Relaxed structures from a DFT study of N on O's site in amorphous InGaZnO4 of low density (5.53 g/cm³)

They can include metastable forms and reference structures, such as a clean host or a free molecule. Learned potentials proposed many of the starting structures, and made any amorphous part.

A periodic cell (24 Ga, 24 In, 96 O and 24 Zn atoms), relaxed in r2SCAN:
168
Lattice="13.0894 0 0 0 13.0894 0 0 0 13.0894" pbc="T T T"
In 0.963 0.306 0.065
Ga 3.937 0.892 0.107
O 7.579 2.327 0.137
Ga 9.347 2.539 0.135
O 9.779 6.97 0.209
O 8.139 9.591 0.164
Zn 3.703 4.211 0.332
O 9.598 4.385 0.27
In 9.847 10.845 0.273
O 11.802 12.186 0.261
In 0.015 10.301 0.478
Zn 11.474 7.673 0.742
O 4.202 10.506 0.719
O 4.599 2.5 0.794
O 1.801 3.694 0.78
O 12.978 6.191 0.901
Zn 5.71 11.762 0.936
O 5.357 8.059 1.056
Ga 6.36 2.12 1.369
O 1.412 8.818 1.357
O 11.295 9.574 1.448
O 2.897 0.125 1.452
O 10.435 1.891 1.47
Zn 7.291 8.677 1.546
Zn 2.629 11.159 1.481
O 0.174 1.177 1.752
In 9.258 5.733 1.922
O 9.385 12.058 1.932
O 6.088 0.392 2.018
O 4.249 5.273 1.985
Ga 5.603 6.563 2.114
O 0.819 11.454 2.07
In 11.269 0.061 2.174
Ga 1.066 2.717 2.159
O 7.43 6.728 2.165
O 6.509 10.561 2.271
Zn 4.714 9.445 2.352
O 12.711 3.764 2.711
O 10.899 6.952 2.802
Ga 11.032 2.928 2.876
O 6.148 3.188 2.914
In 12.814 5.838 2.923
Ga 8.05 11.347 2.943
Zn 4.185 3.446 2.967
Zn 1.623 8.717 3.248
O 9.813 4.206 3.316
O 3.128 9.972 3.294
Zn 2.676 0.479 3.374
O 2.446 2.489 3.431
Zn 3.252 6.118 3.531
O 8.87 9.772 3.466
In 11.02 9.767 3.491
O 4.779 7.368 3.691
O 11.646 11.741 3.749
Ga 5.892 0.192 3.811
O 1.506 6.768 3.806
Ga 0.37 11.46 3.83
O 11.317 1.405 3.911
O 7.482 12.462 4.31
O 4.242 12.762 4.284
O 0.281 9.664 4.452
Ga 6.804 3.046 4.609
O 3.678 4.539 4.694
Ga 10.733 6.882 4.697
O 1.601 12.467 4.713
O 12.214 5.873 4.938
O 8.409 2.362 5.131
O 7.284 7.803 5.124
In 3.518 10.962 5.061
O 5.856 1.552 5.156
Ga 5.487 8.162 5.218
O 10.474 8.63 5.196
Ga 8.601 9.068 5.151
O 9.274 6.021 5.279
Zn 2.295 3.217 5.384
O 5.351 9.956 5.412
O 6.538 4.611 5.532
In 9.556 4.036 5.559
Ga 11.441 1.356 5.721
Zn 0.862 6.289 5.685
In 8.17 0.422 5.975
O 11.326 3.2 6.006
Ga 4.821 5.018 6.021
Ga 0.79 9.618 6.324
O 2.614 9.618 6.387
O 2.738 1.722 6.457
O 1.282 4.547 6.497
In 7.609 6.258 6.533
O 8.282 10.152 6.529
O 10.102 0.458 6.625
O 5.205 6.808 6.553
In 4.58 0.801 6.675
O 0.45 7.85 6.761
In 1.483 13.079 6.837
O 12.892 1.237 6.853
Zn 6.489 10.663 6.884
O 3.451 12.133 6.951
O 0.102 11.187 7.069
O 6.589 12.69 7.122
In 12.547 3.838 7.507
O 8.674 4.587 7.56
O 4.276 4.514 7.683
O 8.543 7.386 7.983
O 11.693 5.747 8.059
Ga 12.428 7.455 8.122
Zn 9.059 9.229 8.146
Zn 2.368 4.507 8.221
In 3.54 10.438 8.222
O 5.452 9.646 8.258
Zn 4.609 6.515 8.407
Zn 9.947 1.111 8.501
O 11.269 8.845 8.494
In 11.611 11.113 8.483
O 5.201 1.492 8.565
O 8.124 1.606 8.674
O 9.56 11.036 8.66
Ga 6.691 0.457 8.838
Zn 12.64 1.078 8.87
O 11.325 2.635 8.942
In 9.751 5.971 8.874
O 1.338 0.325 9.083
Zn 8.013 3.513 9.118
Zn 4.911 3.262 9.199
O 0.769 3.787 9.182
O 1.91 9.714 9.225
O 2.865 6.28 9.264
O 11.185 13.04 9.405
O 6.404 4.275 9.838
O 0.155 7.304 9.803
Ga 6.063 8.942 9.847
O 5.643 7.132 9.893
O 3.605 11.802 9.927
Zn 2.06 7.998 9.979
O 3.215 3.562 10.14
O 7.86 9.224 10.059
O 6.692 12.19 10.053
O 9.47 4.38 10.346
Zn 0.113 5.407 10.274
O 12.589 10.822 10.322
In 1.719 2.062 10.383
In 1.516 11.491 10.36
In 8.595 11.187 10.452
In 11.761 8.796 10.626
Ga 10.982 3.258 10.658
O 10.229 6.967 10.687
Ga 3.134 5.338 10.868
Ga 6.186 5.683 10.998
Ga 5.087 11.732 10.978
O 5.365 9.903 11.255
O 13.048 1.214 11.42
In 11.207 0.092 11.527
O 12.067 4.443 11.522
O 10.154 9.767 11.512
O 10.207 1.971 11.679
O 2.915 7.955 11.745
O 1.54 5.55 11.752
O 7.712 6.285 11.772
In 8.697 8.22 11.778
Ga 9.519 5.572 11.922
O 9.32 12.351 11.94
O 2.585 1.177 12.021
O 4.6 5.275 11.975
O 12.719 8.512 12.432
O 1.427 11.461 12.459
O 5.196 12.826 12.471
Zn 4.288 8.97 12.606
Zn 0.282 4.491 12.955
In 1.363 7.386 12.965

A periodic cell (24 Ga, 24 In, 1 N, 95 O and 24 Zn atoms, charge +1), relaxed in r2SCAN:
168
Lattice="13.0894 0 0 0 13.0894 0 0 0 13.0894" pbc="T T T"
Ga 9.485 2.485 0.043
In 1.139 0.283 0.081
O 7.715 2.18 0.061
O 8.045 9.613 0.145
Ga 4.068 0.883 0.174
Zn 3.678 4.203 0.246
O 9.609 4.348 0.229
O 9.748 6.944 0.222
In 9.789 10.849 0.341
O 11.687 12.045 0.349
In 13.025 10.298 0.597
O 4.681 2.534 0.797
O 1.81 3.683 0.79
Zn 11.448 7.634 0.821
O 4.259 10.508 0.776
O 13.03 6.207 0.982
Zn 5.78 11.726 0.997
O 5.351 8.047 1.057
Ga 6.484 2.136 1.306
O 2.937 0.102 1.419
O 1.416 8.86 1.419
Zn 2.579 11.014 1.404
O 10.464 1.879 1.481
Zn 7.261 8.668 1.556
O 11.217 9.517 1.553
O 0.181 1.161 1.682
O 4.23 5.281 1.907
In 9.249 5.685 1.919
O 6.051 0.434 2.003
O 9.312 12.079 1.98
Ga 1.05 2.696 2.138
Ga 5.605 6.538 2.093
O 0.847 11.487 2.123
In 11.249 0.045 2.189
O 7.432 6.714 2.151
O 6.526 10.512 2.34
Zn 4.711 9.421 2.401
O 6.246 3.258 2.803
Zn 4.234 3.42 2.826
O 12.722 3.725 2.785
Ga 11.025 2.9 2.907
O 10.916 6.861 2.86
In 12.824 5.794 2.999
Ga 8.028 11.351 3.035
Zn 2.65 0.398 3.312
O 9.787 4.171 3.327
Zn 1.612 8.695 3.302
O 2.476 2.417 3.364
O 3.133 9.918 3.368
Zn 3.229 6.096 3.466
In 11.017 9.775 3.591
O 8.892 9.851 3.641
O 4.783 7.334 3.675
Ga 5.823 0.247 3.786
O 11.637 11.756 3.783
O 1.499 6.749 3.886
Ga 0.353 11.474 3.856
O 11.305 1.407 3.967
O 7.368 12.485 4.34
O 4.205 12.785 4.347
Ga 6.78 3.092 4.524
O 0.261 9.674 4.472
O 3.693 4.503 4.589
O 1.597 12.48 4.724
Ga 10.728 6.842 4.755
O 5.715 1.676 5.063
O 8.329 2.34 5.11
O 12.198 5.791 5.058
In 3.508 10.947 5.11
Zn 2.293 3.141 5.197
O 7.288 7.843 5.164
Ga 5.486 8.165 5.187
O 9.238 6.016 5.297
O 10.482 8.59 5.274
Ga 8.62 9.084 5.287
O 6.564 4.665 5.442
O 5.343 9.955 5.415
In 9.444 4.025 5.541
Ga 11.37 1.294 5.795
Zn 0.869 6.31 5.772
Ga 4.832 5.05 5.896
In 8.097 0.445 5.963
O 11.059 3.083 6.253
O 1.218 4.386 6.34
Ga 0.749 9.646 6.33
O 10.031 0.252 6.543
O 5.168 6.82 6.512
O 2.564 9.696 6.506
In 4.525 0.84 6.582
O 2.725 1.907 6.63
In 7.571 6.276 6.56
O 8.252 10.175 6.67
In 1.411 0 6.785
O 12.872 1.249 6.836
O 0.372 7.898 6.777
Zn 6.423 10.668 6.906
O 3.413 12.206 6.964
O 0.04 11.201 7.061
O 6.444 12.768 7.098
In 12.46 4.088 7.293
O 4.308 4.482 7.538
O 8.623 4.583 7.567
Zn 2.435 3.953 7.901
O 8.513 7.415 7.989
O 11.631 5.883 8.056
Ga 12.339 7.598 8.159
Zn 9.039 9.289 8.249
Zn 4.341 6.572 8.283
O 5.327 9.779 8.303
In 3.425 10.608 8.333
Zn 9.639 0.321 8.498
O 11.124 8.991 8.515
In 11.595 11.189 8.487
O 8.075 1.468 8.635
O 4.975 1.426 8.726
O 1.525 5.572 8.756
O 9.491 11.358 8.766
O 1.47 0.26 8.938
Ga 6.569 0.423 8.851
In 9.684 5.977 8.876
Zn 12.879 1.27 8.988
Zn 5.007 3.399 9.037
Zn 8.139 3.397 9.099
O 12.342 3.124 9.174
O 11.342 0.15 9.294
N 2.696 6.382 9.28
O 1.871 9.943 9.447
O 3.099 3.378 9.751
O 6.515 4.203 9.785
O 5.566 7.095 9.765
Ga 5.987 8.911 9.79
O 0.038 7.579 9.851
In 3.074 1.176 9.955
Zn 2.045 8.124 10.034
O 7.798 9.228 10.026
O 3.614 12.128 10.054
O 6.643 12.172 10.066
O 9.599 4.294 10.28
Zn 0.156 5.657 10.298
O 12.347 10.9 10.429
In 1.246 11.643 10.538
Ga 11.221 3.358 10.643
In 8.488 11.162 10.581
Ga 3.053 5.147 10.694
O 10.16 6.973 10.688
In 11.662 8.851 10.722
Ga 6.155 5.653 10.871
Ga 5.099 11.707 11.063
O 5.281 9.877 11.209
O 0.205 0.429 11.307
In 11.289 12.986 11.465
O 12.103 4.686 11.551
O 10.017 9.759 11.55
O 10.576 1.985 11.671
O 7.688 6.228 11.686
O 4.559 5.066 11.763
O 1.605 5.546 11.772
O 2.847 8.098 11.816
In 8.61 8.176 11.804
Ga 9.553 5.548 11.901
O 9.338 12.391 11.947
O 2.799 1.228 11.993
O 12.649 8.52 12.523
O 5.313 12.801 12.53
O 1.487 11.331 12.608
Zn 4.282 8.981 12.655
Zn 0.344 4.547 12.954
In 1.352 7.428 13.008

A periodic cell (24 Ga, 24 In, 1 N, 95 O and 24 Zn atoms, charge +1), relaxed in HSE06:
168
Lattice="13.0894 0 0 0 13.0894 0 0 0 13.0894" pbc="T T T"
Ga 9.481 2.483 0.04
In 1.142 0.283 0.075
O 7.716 2.183 0.092
O 8.078 9.583 0.143
Ga 4.053 0.891 0.16
O 9.597 4.343 0.208
O 9.746 6.929 0.206
Zn 3.703 4.209 0.253
In 9.784 10.846 0.329
O 11.668 12.037 0.35
In 13.006 10.307 0.614
O 4.685 2.527 0.787
O 1.83 3.678 0.794
Zn 11.432 7.637 0.831
O 4.25 10.515 0.79
O 13.051 6.215 0.982
Zn 5.757 11.744 1.004
O 5.35 8.051 1.083
Ga 6.471 2.127 1.318
O 2.929 0.111 1.408
O 1.397 8.882 1.426
Zn 2.556 11.006 1.383
O 10.472 1.872 1.466
Zn 7.255 8.661 1.539
O 11.206 9.522 1.569
O 0.183 1.168 1.656
O 4.242 5.28 1.919
In 9.243 5.665 1.892
O 6.048 0.432 2.019
O 9.318 12.063 1.974
Ga 1.057 2.692 2.128
Ga 5.61 6.539 2.108
O 7.435 6.689 2.135
O 0.838 11.492 2.129
In 11.242 0.042 2.177
O 6.534 10.518 2.325
Zn 4.713 9.441 2.406
O 6.217 3.228 2.829
Zn 4.216 3.424 2.838
O 12.725 3.726 2.759
O 10.907 6.817 2.819
Ga 11.035 2.895 2.885
In 12.828 5.785 2.982
Ga 8.02 11.365 3.027
Zn 2.649 0.392 3.313
O 9.788 4.155 3.3
Zn 1.601 8.703 3.309
O 2.463 2.417 3.371
O 3.14 9.9 3.394
Zn 3.238 6.096 3.482
In 10.984 9.818 3.589
O 4.8 7.314 3.693
O 8.878 9.884 3.667
Ga 5.816 0.242 3.796
O 11.642 11.766 3.775
O 11.305 1.403 3.945
O 1.496 6.743 3.87
Ga 0.355 11.472 3.861
O 7.372 12.498 4.334
O 4.204 12.764 4.337
Ga 6.755 3.092 4.546
O 0.264 9.686 4.486
O 3.685 4.505 4.612
Ga 10.716 6.835 4.704
O 1.593 12.475 4.732
O 12.196 5.813 5.019
O 5.723 1.652 5.091
O 8.312 2.358 5.114
In 3.517 10.936 5.119
Zn 2.286 3.139 5.218
O 7.295 7.823 5.173
Ga 5.495 8.152 5.199
O 10.47 8.578 5.221
O 9.249 5.991 5.275
Ga 8.614 9.076 5.286
O 5.342 9.938 5.429
In 9.466 4.009 5.512
O 6.547 4.659 5.469
Ga 11.371 1.289 5.771
Zn 0.849 6.32 5.758
In 8.079 0.467 5.95
Ga 4.822 5.063 5.913
O 11.099 3.093 6.194
Ga 0.75 9.652 6.336
O 1.195 4.387 6.37
O 10.005 0.289 6.522
In 7.604 6.251 6.545
O 5.154 6.825 6.518
O 2.559 9.723 6.526
In 4.524 0.836 6.601
O 2.725 1.874 6.612
O 8.243 10.13 6.688
O 12.858 1.201 6.82
O 0.376 7.905 6.787
In 1.419 13.084 6.782
Zn 6.425 10.662 6.917
O 3.422 12.208 6.961
O 0.033 11.19 7.083
O 6.458 12.776 7.103
In 12.44 4.088 7.302
O 4.297 4.493 7.549
O 8.663 4.57 7.55
Zn 2.426 4.004 7.926
O 8.513 7.374 7.991
O 11.644 5.886 8.057
Ga 12.351 7.599 8.169
Zn 4.35 6.592 8.298
Zn 9.045 9.251 8.254
O 5.32 9.803 8.328
In 3.427 10.633 8.342
Zn 9.646 0.308 8.476
O 11.126 8.978 8.521
In 11.596 11.173 8.499
O 8.082 1.467 8.648
O 4.979 1.428 8.726
O 1.547 5.616 8.774
O 9.502 11.351 8.753
O 1.471 0.265 8.936
Ga 6.577 0.431 8.854
Zn 12.856 1.247 8.945
In 9.703 5.964 8.87
Zn 4.998 3.401 9.042
O 12.308 3.099 9.148
Zn 8.143 3.402 9.088
O 11.335 0.128 9.306
N 2.699 6.393 9.294
O 1.91 9.967 9.482
O 3.093 3.383 9.76
O 6.516 4.219 9.768
O 5.567 7.117 9.78
Ga 5.989 8.93 9.803
O 0.039 7.593 9.862
In 3.065 1.178 9.95
O 7.801 9.232 10.03
O 3.636 12.153 10.045
Zn 2.057 8.14 10.062
O 6.663 12.185 10.072
O 9.609 4.298 10.276
Zn 0.176 5.678 10.319
O 12.359 10.876 10.415
In 1.231 11.643 10.549
Ga 11.225 3.355 10.642
In 8.505 11.159 10.556
Ga 3.061 5.164 10.706
O 10.156 6.961 10.678
In 11.669 8.854 10.729
Ga 6.16 5.661 10.86
Ga 5.113 11.726 11.055
O 5.292 9.898 11.22
O 0.196 0.398 11.318
O 12.147 4.652 11.534
O 10.022 9.755 11.538
In 11.281 13 11.471
O 10.57 1.986 11.667
O 7.685 6.238 11.677
O 4.571 5.069 11.756
O 1.621 5.571 11.784
In 8.63 8.173 11.791
Ga 9.526 5.547 11.887
O 2.838 8.112 11.852
O 9.347 12.37 11.929
O 2.787 1.224 11.979
O 12.635 8.535 12.538
O 5.301 12.811 12.527
O 1.464 11.334 12.615
Zn 4.293 8.993 12.662
Zn 0.372 4.557 12.957
In 1.336 7.457 13.021

A periodic cell (24 Ga, 24 In, 96 O and 24 Zn atoms), relaxed in HSE06:
168
Lattice="13.0894 0 0 0 13.0894 0 0 0 13.0894" pbc="T T T"
In 0.964 0.315 0.051
Ga 3.927 0.901 0.092
Ga 9.344 2.536 0.138
O 7.582 2.32 0.155
O 9.775 6.955 0.197
O 8.171 9.57 0.154
Zn 3.717 4.215 0.343
O 9.579 4.381 0.259
In 9.85 10.844 0.262
O 11.785 12.182 0.259
In 0.004 10.308 0.493
O 4.195 10.52 0.725
O 4.604 2.496 0.781
O 1.805 3.699 0.787
Zn 11.457 7.672 0.754
O 12.995 6.206 0.907
Zn 5.697 11.782 0.933
O 5.351 8.062 1.076
O 2.883 0.134 1.432
Ga 6.353 2.118 1.372
O 1.393 8.833 1.354
O 10.431 1.888 1.474
Zn 7.274 8.669 1.505
O 11.288 9.577 1.465
Zn 2.618 11.168 1.48
O 0.17 1.183 1.727
In 9.242 5.71 1.904
O 9.397 12.045 1.926
O 6.093 0.394 2.019
O 4.258 5.273 1.996
Ga 5.603 6.566 2.13
O 7.428 6.71 2.147
O 0.813 11.454 2.078
In 11.269 0.067 2.164
Ga 1.062 2.718 2.151
O 6.519 10.564 2.246
Zn 4.716 9.47 2.348
O 12.703 3.764 2.696
O 10.883 6.888 2.769
Ga 11.027 2.928 2.873
O 6.14 3.167 2.926
In 12.82 5.83 2.913
Ga 8.04 11.363 2.926
Zn 4.181 3.453 2.984
Zn 1.61 8.722 3.244
O 9.787 4.181 3.314
O 3.131 9.954 3.308
Zn 2.668 0.477 3.367
O 2.433 2.489 3.43
Zn 3.26 6.116 3.547
O 8.863 9.816 3.496
In 10.988 9.817 3.489
O 4.795 7.346 3.712
O 11.653 11.758 3.743
Ga 5.872 0.191 3.808
O 1.505 6.761 3.793
Ga 0.372 11.462 3.837
O 11.317 1.412 3.912
O 4.232 12.707 4.212
O 7.473 12.479 4.293
O 0.287 9.679 4.465
Ga 6.775 3.026 4.626
O 3.681 4.538 4.712
Ga 10.717 6.862 4.655
O 1.591 12.475 4.721
O 12.214 5.888 4.91
O 5.784 1.549 5.14
O 7.3 7.791 5.133
O 10.468 8.612 5.139
In 3.532 10.95 5.062
O 8.37 2.347 5.165
Ga 5.505 8.146 5.228
Ga 8.603 9.066 5.153
O 9.288 5.991 5.286
Zn 2.289 3.215 5.39
O 5.354 9.935 5.426
O 6.538 4.595 5.548
In 9.541 4.008 5.557
Ga 11.45 1.361 5.719
Zn 0.847 6.299 5.677
In 8.195 0.391 5.952
O 11.311 3.199 6.03
Ga 4.829 5.017 6.033
Ga 0.791 9.628 6.327
O 2.611 9.654 6.404
O 2.743 1.719 6.463
O 1.263 4.548 6.498
In 7.633 6.246 6.53
O 8.287 10.133 6.54
O 10.104 0.468 6.618
O 5.22 6.8 6.562
In 4.582 0.822 6.71
O 12.896 1.223 6.844
O 0.456 7.859 6.769
In 1.492 13.082 6.83
Zn 6.499 10.665 6.889
O 3.473 12.15 6.937
O 0.099 11.185 7.082
O 6.626 12.71 7.12
In 12.538 3.846 7.517
O 8.68 4.587 7.562
O 4.271 4.513 7.687
O 8.557 7.368 7.979
O 11.703 5.75 8.073
Ga 12.437 7.457 8.13
Zn 2.36 4.51 8.214
Zn 9.076 9.214 8.15
In 3.547 10.467 8.222
O 5.451 9.684 8.279
Zn 4.611 6.507 8.414
Zn 9.96 1.114 8.497
O 11.277 8.838 8.502
In 11.621 11.105 8.494
O 5.229 1.498 8.57
O 8.147 1.612 8.733
O 9.58 11.024 8.667
Ga 6.721 0.466 8.841
Zn 12.64 1.064 8.858
In 9.761 5.965 8.871
O 11.335 2.631 8.951
O 1.344 0.323 9.078
Zn 8.014 3.523 9.132
Zn 4.909 3.265 9.213
O 0.769 3.778 9.175
O 1.958 9.718 9.245
O 2.868 6.271 9.274
O 11.191 13.029 9.414
O 6.398 4.29 9.842
O 0.156 7.31 9.809
O 5.64 7.148 9.894
Ga 6.064 8.955 9.852
O 3.604 11.818 9.928
Zn 2.067 7.993 9.989
O 3.202 3.547 10.141
O 7.86 9.229 10.067
O 6.705 12.196 10.05
O 9.483 4.384 10.345
Zn 0.117 5.405 10.278
O 12.616 10.794 10.299
In 1.715 2.048 10.371
In 8.604 11.181 10.441
In 1.525 11.476 10.364
In 11.769 8.799 10.627
Ga 10.988 3.256 10.663
O 10.223 6.962 10.678
Ga 3.122 5.314 10.865
Ga 6.178 5.698 10.996
Ga 5.095 11.744 10.965
O 5.363 9.918 11.254
O 13.049 1.198 11.411
In 11.203 0.101 11.53
O 12.084 4.426 11.52
O 10.164 9.763 11.505
O 10.218 1.974 11.691
O 1.542 5.569 11.754
O 7.706 6.297 11.761
O 2.892 7.984 11.768
In 8.72 8.216 11.763
Ga 9.5 5.572 11.915
O 9.332 12.334 11.923
O 2.573 1.195 12.018
O 4.591 5.275 11.962
O 12.7 8.528 12.442
O 1.397 11.471 12.456
O 5.182 12.835 12.458
Zn 4.282 8.99 12.607
Zn 0.293 4.511 12.96
In 1.343 7.411 12.963

A periodic cell (24 Ga, 24 In, 96 O and 24 Zn atoms), relaxed in r2SCAN:
168
Lattice="13.0894 0 0 0 13.0894 0 0 0 13.0894" pbc="T T T"
In 1.112 0.289 0.072
O 7.655 2.209 0.107
Ga 9.423 2.499 0.132
Ga 4.03 0.908 0.194
O 9.749 6.953 0.216
O 8.067 9.61 0.159
Zn 3.691 4.235 0.256
O 9.55 4.361 0.283
In 9.803 10.842 0.33
O 11.695 12.062 0.347
In 13.047 10.297 0.545
O 4.652 2.553 0.829
O 1.818 3.711 0.773
Zn 11.45 7.646 0.785
O 4.247 10.531 0.759
O 13.005 6.2 0.932
O 5.359 8.079 1.046
Zn 5.767 11.755 0.995
Ga 6.438 2.154 1.36
O 1.426 8.861 1.382
Zn 2.59 11.079 1.424
O 2.927 0.123 1.464
O 10.421 1.881 1.544
O 11.241 9.532 1.509
Zn 7.279 8.692 1.58
O 0.173 1.196 1.659
O 4.242 5.305 1.912
In 9.249 5.716 1.94
O 6.051 0.442 2.036
O 9.336 12.072 1.978
Ga 1.069 2.718 2.131
Ga 5.601 6.574 2.088
O 0.822 11.484 2.099
In 11.259 0.052 2.199
O 7.427 6.738 2.171
O 6.519 10.554 2.338
Zn 4.709 9.444 2.383
O 12.733 3.751 2.741
O 10.884 6.947 2.814
Ga 11.055 2.913 2.934
O 6.21 3.257 2.871
Zn 4.207 3.453 2.865
In 12.802 5.824 2.946
Ga 8.044 11.362 3.029
O 9.859 4.225 3.337
Zn 1.621 8.719 3.268
O 3.13 9.97 3.338
Zn 2.675 0.464 3.376
O 2.466 2.466 3.383
Zn 3.228 6.123 3.462
In 11.009 9.768 3.545
O 8.869 9.807 3.567
O 4.771 7.384 3.663
Ga 5.883 0.239 3.82
O 1.498 6.785 3.809
Ga 0.358 11.46 3.842
O 11.638 11.739 3.777
O 11.362 1.398 3.962
O 7.438 12.491 4.36
O 4.25 12.828 4.391
O 0.272 9.664 4.461
Ga 6.828 3.147 4.571
O 3.704 4.539 4.588
Ga 10.711 6.894 4.712
O 1.619 12.444 4.713
O 12.19 5.887 4.951
O 8.419 2.454 5.107
O 7.267 7.845 5.146
In 3.492 10.967 5.104
O 5.913 1.626 5.161
O 9.225 6.05 5.25
Ga 5.472 8.201 5.185
Ga 8.602 9.087 5.241
Zn 2.275 3.23 5.288
O 10.47 8.633 5.258
O 5.342 9.993 5.4
O 6.516 4.69 5.506
In 9.599 4.088 5.582
Zn 0.839 6.333 5.694
Ga 11.406 1.357 5.796
Ga 4.784 5.108 5.925
In 8.06 0.572 5.979
O 11.327 3.207 6.059
O 1.286 4.553 6.336
Ga 0.762 9.629 6.325
O 2.723 1.755 6.422
In 7.588 6.276 6.536
O 5.124 6.881 6.511
O 2.581 9.662 6.482
O 10.006 0.4 6.551
In 4.536 0.805 6.56
O 8.243 10.154 6.634
In 1.421 0.006 6.787
O 0.383 7.885 6.781
O 12.845 1.182 6.895
Zn 6.436 10.695 6.89
O 3.415 12.171 6.979
O 0.059 11.17 7.078
O 6.455 12.752 7.111
In 12.514 4.002 7.518
O 8.656 4.576 7.55
O 4.26 4.58 7.583
O 11.493 5.901 7.903
O 8.449 7.408 8.015
Zn 2.356 4.561 8.073
Ga 12.286 7.544 8.101
Zn 9.021 9.284 8.223
O 5.358 9.771 8.296
In 3.448 10.577 8.319
Zn 4.545 6.631 8.359
Zn 9.704 0.403 8.495
O 11.108 8.947 8.508
In 11.596 11.132 8.501
O 8.068 1.484 8.617
O 4.97 1.448 8.691
O 9.475 11.323 8.707
Ga 6.56 0.438 8.847
In 9.654 5.979 8.895
O 1.448 0.308 8.955
Zn 12.797 1.234 9.035
O 11.581 2.752 9.032
Zn 5.005 3.422 9.015
O 0.75 4.354 9.034
Zn 8.12 3.414 9.086
O 2.88 6.35 9.277
O 11.319 0.002 9.363
O 1.945 9.888 9.466
O 6.506 4.282 9.748
O 5.661 7.159 9.837
O 0.07 7.452 9.772
Ga 6.018 8.977 9.821
O 3.246 3.417 9.89
In 3.043 1.255 9.96
Zn 2.035 8.049 10.021
O 7.823 9.259 10.043
O 3.595 12.173 10.05
O 6.64 12.203 10.08
Zn 0.057 5.561 10.331
O 9.477 4.338 10.354
O 12.445 10.782 10.389
In 8.521 11.19 10.542
In 1.275 11.642 10.508
Ga 11.049 3.297 10.671
Ga 3.038 5.14 10.716
O 10.176 6.972 10.694
In 11.684 8.785 10.685
Ga 6.163 5.676 10.918
Ga 5.08 11.763 11.066
O 5.271 9.933 11.216
O 0.161 0.434 11.304
O 10.062 9.762 11.536
In 11.244 13.034 11.52
O 12.013 4.569 11.592
O 1.568 5.573 11.738
O 7.678 6.259 11.748
O 10.452 1.954 11.761
O 4.55 5.167 11.805
O 2.864 8.059 11.788
In 8.635 8.196 11.803
Ga 9.514 5.547 11.934
O 2.761 1.224 12.011
O 9.305 12.378 11.97
O 12.672 8.502 12.485
O 5.291 12.845 12.544
Zn 4.261 9.003 12.637
O 1.504 11.355 12.588
Zn 0.318 4.515 12.932
In 1.361 7.411 12.993
